Relaxed structures from a DFT study of one added water molecule (whole or as two hydroxyls) in amorphous In-Ga oxide (In:Ga = 1:2)

They can include metastable forms and reference structures, such as a clean host or a free molecule. Learned potentials proposed many of the starting structures, and made any amorphous part.

A periodic cell (Ga48H2In24O109), relaxed in r2SCAN:
183
Lattice="13.1035 0 0 0 13.1035 0 0 0 13.1035" pbc="T T T"
O 3.27 2.885 0.014
Ga 4.559 6.274 0.116
O 5.371 1.311 0.215
In 9.301 10.294 0.204
O 0.661 8.309 0.421
O 4.975 11.693 0.441
O 6.433 6.454 0.933
O 0.441 11.31 0.862
O 8.58 8.468 0.954
O 6.02 9.401 1.035
H 5.685 12.053 0.998
O 10.813 0.727 1.143
Ga 3.271 1.366 1.088
O 3.744 8.076 1.082
O 8.55 2.754 1.185
O 9.78 5.932 1.18
Ga 4.273 10.074 1.226
O 5.966 3.65 1.32
In 7.839 4.827 1.275
Ga 11.721 5.292 1.455
O 11.06 9.962 1.52
Ga 0.373 3.056 1.604
In 6.808 1.701 1.718
O 11.549 3.399 1.706
O 9.06 11.718 1.667
O 3.935 5.537 1.754
Ga 6.95 8.02 1.76
Ga 10.13 2.28 2.006
O 1.608 1.805 2.067
In 10.241 7.966 2.089
Ga 0.463 7.919 2.243
O 0.433 4.772 2.282
O 12.009 6.932 2.334
In 11.025 11.989 2.342
O 6.763 12.863 2.529
O 4.077 0.849 2.623
Ga 4.788 4.157 2.626
Ga 3.454 7.079 2.627
O 3.3 10.23 2.82
In 1.274 11.138 2.818
O 1.725 6.941 3.138
Ga 8.097 11.833 3.219
O 0.199 9.402 3.296
O 8.033 4.878 3.431
O 12.676 12.438 3.388
O 7.447 7.726 3.475
O 3.522 3.236 3.621
Ga 2.678 1.494 3.716
H 8.851 5.33 3.72
O 9.622 2.182 3.775
O 6.428 2.299 3.776
O 4.479 7.906 3.899
Ga 0.676 5.51 4.006
O 2.078 12.679 3.963
In 5.539 0.364 4.137
O 10.084 8.641 4.096
O 5.095 5.168 4.222
O 7.513 10.39 4.201
O 9.714 12.261 4.184
Ga 4.154 9.654 4.461
In 7.921 3.267 4.807
In 6.077 6.849 4.806
Ga 8.366 8.786 4.823
O 4.886 11.409 4.811
Ga 0.339 0.117 4.879
O 1.297 1.802 4.927
O 12.598 4.159 4.943
In 12.021 8.886 4.901
O 12.916 6.872 5.019
Ga 3.783 4.228 5.162
O 10.009 5.509 5.224
O 2.002 4.778 5.301
O 3.953 0.948 5.404
In 10.141 0.969 5.352
O 7.115 12.811 5.457
O 2.783 9.897 5.709
O 11.596 10.817 5.698
Ga 0.88 3.322 5.812
Ga 6.492 10.988 5.764
Ga 9.87 11.265 5.821
In 3.014 12.075 5.791
O 5.709 9.17 5.876
O 12.096 0.917 5.962
O 7.716 7.42 6.039
Ga 11.454 4.924 6.167
O 0.954 12.153 6.264
O 8.673 2.077 6.425
O 7.434 4.689 6.426
O 8.778 9.932 6.424
Ga 8.801 5.97 6.486
O 4.715 3.604 6.585
Ga 0.386 7.145 6.77
Ga 4.543 1.784 6.924
O 12.774 8.807 6.876
O 9.487 12.669 6.949
O 5.119 6.483 7.107
Ga 7.671 0.347 7.161
O 2.175 7.444 7.183
Ga 2.666 9.247 7.394
In 12.879 10.893 7.396
O 10.667 3.894 7.528
O 12.635 5.699 7.484
Ga 5.847 8.287 7.488
O 0.497 2.874 7.552
O 6.02 1.106 7.746
Ga 12.701 1.282 7.704
O 6.738 11.336 7.658
Ga 6.199 4.917 7.779
O 3.605 12.088 7.754
Ga 3.393 6.285 7.911
O 9.713 6.281 8.033
Ga 9.543 2.512 8.143
O 2.575 4.685 8.118
O 3.197 1.706 8.193
Ga 8.31 10.201 8.26
O 4.252 8.957 8.353
O 11.079 1.438 8.527
O 1.485 10.131 8.5
O 7.169 8.767 8.638
O 0.655 0.035 8.692
O 8.379 1.134 8.841
In 0.582 4.522 8.915
Ga 2.616 0.126 8.953
O 5.675 3.769 9.093
O 7.03 6.056 9.094
O 9.802 9.147 9.107
In 5.097 11.392 9.083
O 11.668 11.353 9.053
Ga 10.469 4.932 9.176
In 3.658 3.337 9.387
In 8.689 7.429 9.417
O 8.746 11.479 9.542
In 10.227 12.949 9.479
O 9.133 3.673 9.644
In 6.496 1.813 9.726
O 3.706 6.603 9.709
O 12.005 4.115 10.085
Ga 10.999 10.017 10.146
O 0.719 6.35 10.15
Ga 1.154 9.841 10.25
Ga 4.175 8.399 10.267
O 3.501 12.267 10.279
O 6.234 12.803 10.469
Ga 0.293 0.044 10.551
O 10.317 6.286 10.604
O 5.227 9.91 10.596
O 1.608 1.322 10.656
O 2.128 4.064 10.685
O 12.611 9.063 10.743
O 4.568 2.03 10.837
Ga 2.364 5.949 10.866
O 2.424 8.711 10.938
Ga 7.853 12.146 11.015
O 11.735 0.372 11.12
In 6.561 5.815 11.066
O 0.881 11.451 11.2
In 12.232 6.939 11.338
O 9.113 0.286 11.468
O 7.077 2.704 11.547
Ga 8.761 3.374 11.463
O 7.993 7.586 11.456
O 5.194 7.484 11.705
O 10.758 10.721 11.85
Ga 1.923 2.613 11.898
Ga 11.989 3.694 11.886
In 4.585 13.054 11.869
O 5.051 4.821 12.041
In 6.506 9.106 12.048
O 10.398 2.752 12.127
O 8.316 5.059 12.213
O 7.687 10.767 12.157
Ga 10.553 0.876 12.429
Ga 5.203 2.989 12.421
Ga 9.454 6.705 12.404
O 2.723 6.484 12.529
O 12.119 5.322 12.735
O 10.895 7.928 12.682
O 0.297 2.847 12.791
Ga 2.41 8.337 12.846
Ga 1.833 11.657 12.805
In 12.332 9.801 12.95
O 2.691 0.128 12.953
O 2.88 10.183 13.062

A periodic cell (Ga48H2In24O109), relaxed in HSE06:
183
Lattice="13.1035 0 0 0 13.1035 0 0 0 13.1035" pbc="T T T"
O 3.278 2.872 0.007
Ga 4.561 6.282 0.114
O 5.397 1.336 0.224
In 9.299 10.305 0.199
O 0.667 8.333 0.425
O 5.007 11.703 0.433
O 0.472 11.302 0.845
O 6.456 6.454 0.915
O 8.593 8.498 0.975
O 6.013 9.386 0.998
H 5.686 12.078 1.012
O 10.787 0.713 1.128
Ga 3.266 1.373 1.099
O 3.735 8.089 1.076
O 8.542 2.747 1.2
O 9.779 5.944 1.181
Ga 4.279 10.087 1.205
In 7.853 4.825 1.29
O 5.991 3.67 1.381
Ga 11.712 5.292 1.451
O 11.065 9.986 1.511
Ga 0.369 3.064 1.595
O 11.545 3.393 1.69
Ga 6.957 8.023 1.741
O 9.047 11.696 1.679
In 6.799 1.718 1.755
O 3.945 5.563 1.755
Ga 10.129 2.275 1.998
O 1.613 1.828 2.074
In 10.254 7.983 2.072
Ga 0.453 7.927 2.24
O 0.406 4.77 2.285
O 12.003 6.942 2.312
In 11.002 11.997 2.348
O 6.76 12.871 2.549
O 4.076 0.851 2.632
Ga 4.798 4.205 2.644
Ga 3.433 7.097 2.612
O 3.288 10.264 2.789
In 1.257 11.152 2.807
O 1.71 6.933 3.111
Ga 8.083 11.824 3.224
O 0.201 9.408 3.297
O 8.087 4.86 3.432
O 12.658 12.442 3.381
O 7.395 7.754 3.469
O 3.556 3.242 3.622
Ga 2.689 1.501 3.723
H 8.894 5.313 3.741
O 9.643 2.179 3.771
O 6.464 2.263 3.821
O 4.42 7.936 3.892
Ga 0.671 5.508 4.001
O 2.063 12.67 3.971
O 10.082 8.631 4.08
In 5.537 0.349 4.155
O 5.091 5.221 4.244
O 7.516 10.395 4.23
O 9.699 12.264 4.181
Ga 4.099 9.678 4.434
In 7.935 3.28 4.811
In 6.024 6.942 4.827
Ga 8.368 8.775 4.814
O 4.87 11.388 4.829
Ga 0.34 0.116 4.871
O 1.308 1.799 4.928
O 12.604 4.161 4.949
In 12.01 8.892 4.885
O 12.918 6.879 4.997
Ga 3.788 4.24 5.158
O 10.018 5.495 5.238
In 10.165 0.971 5.33
O 2.001 4.77 5.281
O 3.952 0.925 5.412
O 7.082 12.788 5.5
O 2.766 9.91 5.715
O 11.561 10.802 5.702
Ga 0.885 3.321 5.806
Ga 6.466 10.961 5.782
Ga 9.839 11.271 5.823
In 2.992 12.079 5.811
O 5.695 9.102 5.862
O 12.106 0.935 5.951
O 7.738 7.4 6.001
Ga 11.461 4.916 6.172
O 0.928 12.15 6.266
O 8.703 2.09 6.407
O 8.774 9.928 6.436
O 7.459 4.668 6.469
Ga 8.805 5.967 6.485
O 4.687 3.588 6.57
Ga 0.391 7.145 6.74
O 12.78 8.805 6.839
Ga 4.544 1.783 6.922
O 9.482 12.701 6.916
Ga 7.705 0.453 7.11
O 5.133 6.48 7.163
O 2.175 7.434 7.17
Ga 2.642 9.239 7.39
In 12.859 10.875 7.377
O 0.5 2.882 7.546
O 10.689 3.894 7.539
O 12.646 5.707 7.472
Ga 5.814 8.312 7.516
O 6.028 1.1 7.734
Ga 12.71 1.286 7.697
O 6.64 11.181 7.669
Ga 6.238 4.936 7.822
O 3.569 12.082 7.773
Ga 3.394 6.292 7.926
O 9.712 6.275 8.039
O 2.568 4.698 8.135
O 3.213 1.702 8.206
Ga 9.571 2.518 8.152
Ga 8.273 10.165 8.262
O 4.216 8.942 8.358
O 11.085 1.417 8.518
O 1.451 10.107 8.492
O 7.175 8.697 8.642
O 0.661 0.059 8.7
O 8.382 1.165 8.821
In 0.579 4.535 8.904
Ga 2.615 0.136 8.972
O 11.653 11.334 9.036
O 5.66 3.737 9.056
In 5.072 11.398 9.095
Ga 10.479 4.936 9.179
O 7.069 6 9.17
O 9.768 9.144 9.154
In 3.659 3.34 9.374
In 8.697 7.405 9.435
O 8.715 11.504 9.477
In 10.226 12.935 9.459
O 9.165 3.671 9.65
In 6.493 1.811 9.712
O 3.687 6.606 9.722
O 12.019 4.119 10.083
Ga 11 10.007 10.148
O 0.71 6.333 10.176
Ga 1.143 9.839 10.246
Ga 4.159 8.392 10.276
O 3.52 12.292 10.294
O 6.233 12.808 10.47
Ga 0.293 0.045 10.551
O 10.327 6.285 10.61
O 5.229 9.89 10.575
O 1.614 1.307 10.682
O 2.147 4.059 10.683
O 12.608 9.061 10.746
O 4.577 2.035 10.833
Ga 2.358 5.939 10.874
O 2.413 8.715 10.938
Ga 7.853 12.136 10.981
O 11.735 0.356 11.111
In 6.592 5.832 11.135
O 0.896 11.455 11.188
In 12.23 6.94 11.345
O 9.128 0.255 11.436
O 7.084 2.707 11.517
Ga 8.767 3.375 11.454
O 8.004 7.576 11.48
O 5.199 7.484 11.707
Ga 1.93 2.619 11.896
Ga 11.986 3.695 11.882
O 10.762 10.704 11.853
In 4.602 13.079 11.881
In 6.506 9.107 12.027
O 10.401 2.74 12.116
O 5.079 4.818 12.067
O 7.716 10.739 12.106
O 8.339 5.045 12.231
Ga 10.549 0.866 12.41
Ga 5.212 2.984 12.403
Ga 9.472 6.694 12.413
O 2.73 6.494 12.526
O 12.1 5.319 12.732
O 10.906 7.923 12.688
O 0.306 2.866 12.785
Ga 2.409 8.346 12.842
Ga 1.857 11.655 12.787
O 2.72 0.117 12.973
In 12.334 9.81 12.955
O 2.907 10.187 13.031

A periodic cell (Ga48H2In24O109), relaxed in r2SCAN:
183
Lattice="13.1035 0 0 0 13.1035 0 0 0 13.1035" pbc="T T T"
O 3.044 10.075 0.046
O 5.5 1.19 0.083
Ga 4.563 6.196 0.247
In 9.306 10.305 0.221
O 0.723 8.268 0.511
O 6.501 6.5 0.84
O 8.632 8.384 0.821
O 0.497 11.2 0.89
O 6.034 9.412 0.988
Ga 3.177 1.387 1.103
O 6.025 3.514 1.145
O 10.826 0.727 1.164
O 3.744 7.874 1.214
O 8.614 2.826 1.265
In 7.808 4.851 1.31
O 4.905 11.682 1.311
O 9.739 5.94 1.35
Ga 11.694 5.347 1.474
Ga 4.256 9.764 1.461
In 6.922 1.619 1.577
Ga 0.393 3.135 1.628
O 11.016 9.897 1.581
H 5.826 11.863 1.611
O 11.586 3.432 1.729
Ga 6.954 8.045 1.74
O 9.084 11.701 1.72
H 4.405 12.385 1.79
O 4.251 5.398 1.938
Ga 10.198 2.295 2.029
O 1.65 1.903 2.122
O 0.436 4.849 2.291
O 11.994 6.986 2.342
Ga 0.544 7.857 2.328
In 10.106 7.912 2.321
In 11.062 11.954 2.356
O 4.114 0.848 2.576
O 6.854 12.884 2.57
Ga 5.233 3.986 2.786
Ga 3.651 6.849 2.947
In 1.294 11.081 2.866
O 3.214 10.076 2.962
O 1.823 6.905 3.256
O 7.815 7.725 3.321
O 0.22 9.361 3.346
Ga 8.17 11.854 3.304
O 6.928 4.892 3.393
O 12.709 12.398 3.409
O 4.994 8.132 3.531
O 6.504 2.351 3.666
O 3.771 3.256 3.718
Ga 2.785 1.546 3.779
O 9.651 2.227 3.791
O 2.119 12.687 3.929
Ga 0.649 5.51 4.042
In 5.631 0.459 4.157
O 7.524 10.393 4.215
O 9.782 12.277 4.23
O 10.146 8.678 4.262
In 6.295 6.636 4.51
Ga 4.307 9.599 4.507
O 4.352 5.91 4.566
In 8.049 3.442 4.734
O 4.945 11.446 4.738
Ga 0.388 0.103 4.886
O 1.318 1.792 4.906
O 12.478 4.104 4.904
Ga 8.388 8.842 4.868
In 12.091 8.932 4.966
O 9.753 5.132 5.148
O 12.835 6.839 5.053
Ga 3.654 4.36 5.205
O 1.842 4.688 5.308
O 3.988 0.951 5.373
In 10.154 1.017 5.389
O 7.178 12.836 5.437
O 2.872 9.834 5.715
In 3.074 12.016 5.705
Ga 0.742 3.255 5.797
O 11.657 10.858 5.778
Ga 6.506 11.036 5.78
O 7.665 7.435 5.926
O 5.701 9.281 5.941
Ga 9.93 11.294 5.888
O 12.132 0.919 5.977
Ga 11.343 4.868 6.117
O 7.291 4.776 6.345
O 1.027 12.152 6.281
O 8.666 2.132 6.417
Ga 8.721 5.974 6.406
O 4.667 3.655 6.534
O 8.803 9.972 6.456
Ga 0.357 7.108 6.803
Ga 4.55 1.852 6.883
O 12.842 8.814 6.921
O 9.509 12.71 6.976
Ga 7.676 0.362 7.173
O 2.148 7.425 7.214
O 5.135 6.513 7.294
Ga 2.668 9.227 7.408
O 10.706 3.836 7.527
O 12.563 5.662 7.471
Ga 5.833 8.282 7.473
In 12.938 10.915 7.461
O 0.494 2.845 7.567
O 6.027 1.155 7.706
Ga 12.695 1.265 7.748
O 6.792 11.412 7.665
O 3.66 12.052 7.672
Ga 6.205 4.995 7.823
O 9.734 6.293 7.852
Ga 3.395 6.306 7.958
O 2.564 4.699 8.097
O 3.205 1.692 8.162
Ga 9.546 2.493 8.154
Ga 8.324 10.205 8.295
O 4.245 8.959 8.385
O 11.076 1.41 8.562
O 7.197 8.745 8.594
O 1.531 10.14 8.552
O 0.679 0.038 8.743
Ga 2.623 0.06 8.8
O 8.381 1.134 8.851
In 0.584 4.527 8.896
O 5.66 3.773 9.041
Ga 10.518 4.939 9.09
O 9.823 9.162 9.121
O 11.693 11.345 9.105
In 5.128 11.398 9.055
O 7.146 5.992 9.165
In 3.65 3.351 9.338
In 8.76 7.397 9.368
In 10.249 12.924 9.536
O 9.172 3.695 9.617
O 8.737 11.474 9.598
In 6.539 1.885 9.694
O 3.69 6.603 9.757
O 12.04 4.088 10.092
O 0.732 6.341 10.147
Ga 11.029 9.992 10.191
O 3.49 12.281 10.187
Ga 4.173 8.413 10.294
Ga 1.172 9.793 10.295
O 10.358 6.289 10.398
O 6.221 12.849 10.442
Ga 0.374 0.013 10.635
O 5.226 9.958 10.584
O 2.139 4.07 10.662
O 1.685 1.268 10.811
O 4.617 2.12 10.8
O 12.628 9.036 10.767
Ga 2.366 5.955 10.901
O 2.431 8.674 11.018
Ga 7.824 12.19 11.044
In 6.57 5.906 11.131
O 11.793 0.362 11.162
O 0.979 11.413 11.247
In 12.174 6.879 11.257
Ga 8.812 3.493 11.441
O 7.999 7.661 11.401
O 9.148 0.271 11.494
O 7.138 2.786 11.518
In 4.469 0.175 11.681
O 5.18 7.535 11.719
Ga 1.915 2.69 11.899
Ga 11.99 3.711 11.898
O 10.796 10.685 11.905
In 6.516 9.143 12.002
O 10.405 2.765 12.135
O 5.072 4.846 12.059
O 7.642 10.849 12.244
O 8.388 5.161 12.256
Ga 10.586 0.893 12.439
Ga 5.299 3.009 12.448
O 2.735 6.382 12.598
Ga 9.32 6.907 12.601
O 10.906 7.89 12.597
O 12.062 5.335 12.747
O 0.321 2.911 12.826
Ga 2.463 8.235 12.932
Ga 1.923 11.502 12.865
In 12.315 9.66 13.036
O 3.323 2.813 13.072
O 2.858 13.041 13.093

A periodic cell (Ga48H2In24O109), relaxed in HSE06:
183
Lattice="13.1035 0 0 0 13.1035 0 0 0 13.1035" pbc="T T T"
O 3.069 10.074 0.038
O 5.54 1.203 0.077
Ga 4.56 6.206 0.241
In 9.312 10.318 0.212
O 0.734 8.287 0.517
O 6.518 6.498 0.832
O 8.66 8.401 0.821
O 0.531 11.191 0.882
O 6.033 9.404 0.961
Ga 3.161 1.379 1.113
O 10.795 0.723 1.161
O 6.033 3.523 1.158
O 3.746 7.875 1.207
O 8.606 2.831 1.284
In 7.815 4.852 1.318
O 9.735 5.953 1.36
O 4.918 11.674 1.358
Ga 11.688 5.347 1.469
Ga 4.26 9.758 1.465
In 6.914 1.635 1.603
Ga 0.386 3.138 1.623
O 11.028 9.919 1.57
O 11.581 3.428 1.724
Ga 6.979 8.052 1.701
O 9.076 11.671 1.735
H 5.832 11.876 1.65
H 4.407 12.376 1.818
O 4.254 5.413 1.928
Ga 10.192 2.298 2.033
O 1.641 1.907 2.123
O 0.414 4.844 2.295
O 11.996 6.992 2.321
Ga 0.545 7.858 2.328
In 10.129 7.929 2.303
In 11.044 11.961 2.363
O 4.099 0.832 2.582
O 6.857 12.898 2.586
Ga 5.23 4.016 2.781
Ga 3.645 6.853 2.94
In 1.287 11.076 2.862
O 3.204 10.08 2.955
O 1.822 6.893 3.237
O 7.784 7.758 3.304
O 0.222 9.358 3.349
Ga 8.161 11.854 3.311
O 6.932 4.895 3.397
O 12.696 12.39 3.404
O 4.955 8.137 3.541
O 6.518 2.342 3.685
O 3.785 3.247 3.701
Ga 2.786 1.538 3.785
O 9.658 2.236 3.798
O 2.101 12.668 3.944
Ga 0.65 5.506 4.038
In 5.626 0.461 4.167
O 10.142 8.668 4.241
O 7.531 10.409 4.249
O 9.772 12.287 4.228
O 4.378 5.887 4.539
In 6.293 6.665 4.472
Ga 4.285 9.605 4.511
In 8.044 3.443 4.742
O 4.927 11.443 4.757
Ga 0.381 0.092 4.885
O 1.317 1.781 4.903
O 12.487 4.105 4.912
Ga 8.39 8.843 4.866
O 12.846 6.844 5.031
In 12.079 8.933 4.95
Ga 3.661 4.35 5.186
O 9.753 5.111 5.165
O 1.849 4.672 5.285
O 3.984 0.941 5.376
In 10.165 1.022 5.378
O 7.146 12.836 5.461
O 2.862 9.841 5.726
In 3.057 12.014 5.721
Ga 0.75 3.248 5.79
O 11.633 10.844 5.776
Ga 6.48 11.033 5.797
O 7.676 7.411 5.883
O 5.691 9.259 5.93
Ga 9.912 11.3 5.887
O 12.131 0.925 5.972
Ga 11.342 4.846 6.121
O 1.005 12.149 6.292
O 8.679 2.134 6.412
O 7.307 4.752 6.383
Ga 8.717 5.964 6.405
O 4.636 3.637 6.522
O 8.821 9.958 6.465
Ga 0.353 7.105 6.778
Ga 4.546 1.848 6.887
O 12.833 8.806 6.891
O 9.497 12.731 6.947
Ga 7.695 0.438 7.14
O 2.14 7.414 7.206
O 5.137 6.505 7.321
Ga 2.65 9.215 7.408
In 12.921 10.89 7.443
O 10.714 3.832 7.538
O 12.563 5.665 7.457
Ga 5.808 8.289 7.475
O 0.488 2.85 7.559
O 6.026 1.152 7.705
Ga 12.699 1.265 7.744
O 6.748 11.339 7.674
O 3.639 12.052 7.683
Ga 6.228 5.011 7.856
O 9.715 6.285 7.859
Ga 3.392 6.31 7.968
O 2.553 4.709 8.119
O 3.214 1.694 8.178
Ga 9.563 2.492 8.168
Ga 8.303 10.187 8.291
O 4.219 8.928 8.379
O 1.502 10.116 8.544
O 11.078 1.388 8.558
O 7.204 8.703 8.57
O 0.687 0.065 8.76
Ga 2.623 0.069 8.81
O 8.376 1.158 8.843
In 0.576 4.536 8.886
O 5.648 3.753 9.009
Ga 10.519 4.945 9.09
O 11.686 11.326 9.09
In 5.126 11.428 9.061
O 7.154 5.969 9.217
O 9.796 9.16 9.159
In 3.65 3.356 9.333
In 8.756 7.387 9.378
In 10.26 12.91 9.535
O 9.194 3.696 9.624
O 8.729 11.493 9.559
In 6.538 1.894 9.688
O 3.671 6.609 9.764
O 12.05 4.09 10.088
O 0.719 6.325 10.167
Ga 11.032 9.981 10.192
O 3.514 12.314 10.192
Ga 4.164 8.411 10.291
Ga 1.166 9.796 10.295
O 10.37 6.296 10.389
O 6.225 12.861 10.448
O 5.234 9.948 10.546
Ga 0.382 0.02 10.646
O 2.155 4.067 10.667
O 1.69 1.263 10.849
O 4.629 2.14 10.803
O 12.63 9.036 10.772
Ga 2.359 5.948 10.903
O 2.431 8.69 11.018
Ga 7.829 12.19 11.019
O 11.8 0.349 11.168
In 6.588 5.926 11.177
O 1.001 11.419 11.242
In 12.169 6.877 11.261
Ga 8.818 3.505 11.437
O 8.001 7.663 11.418
O 9.168 0.249 11.475
O 7.147 2.803 11.498
In 4.478 0.214 11.684
O 5.185 7.546 11.712
Ga 1.924 2.701 11.907
Ga 11.991 3.715 11.892
O 10.805 10.667 11.908
In 6.506 9.159 11.978
O 10.408 2.763 12.128
O 5.092 4.854 12.073
O 7.667 10.834 12.207
O 8.407 5.165 12.268
Ga 10.586 0.895 12.431
Ga 5.319 3.015 12.452
O 2.74 6.395 12.589
Ga 9.327 6.913 12.611
O 10.917 7.883 12.601
O 12.045 5.333 12.744
O 0.328 2.934 12.824
Ga 2.467 8.244 12.929
Ga 1.951 11.498 12.857
In 12.324 9.666 13.04
O 3.333 2.792 13.077
O 2.891 13.03 13.098
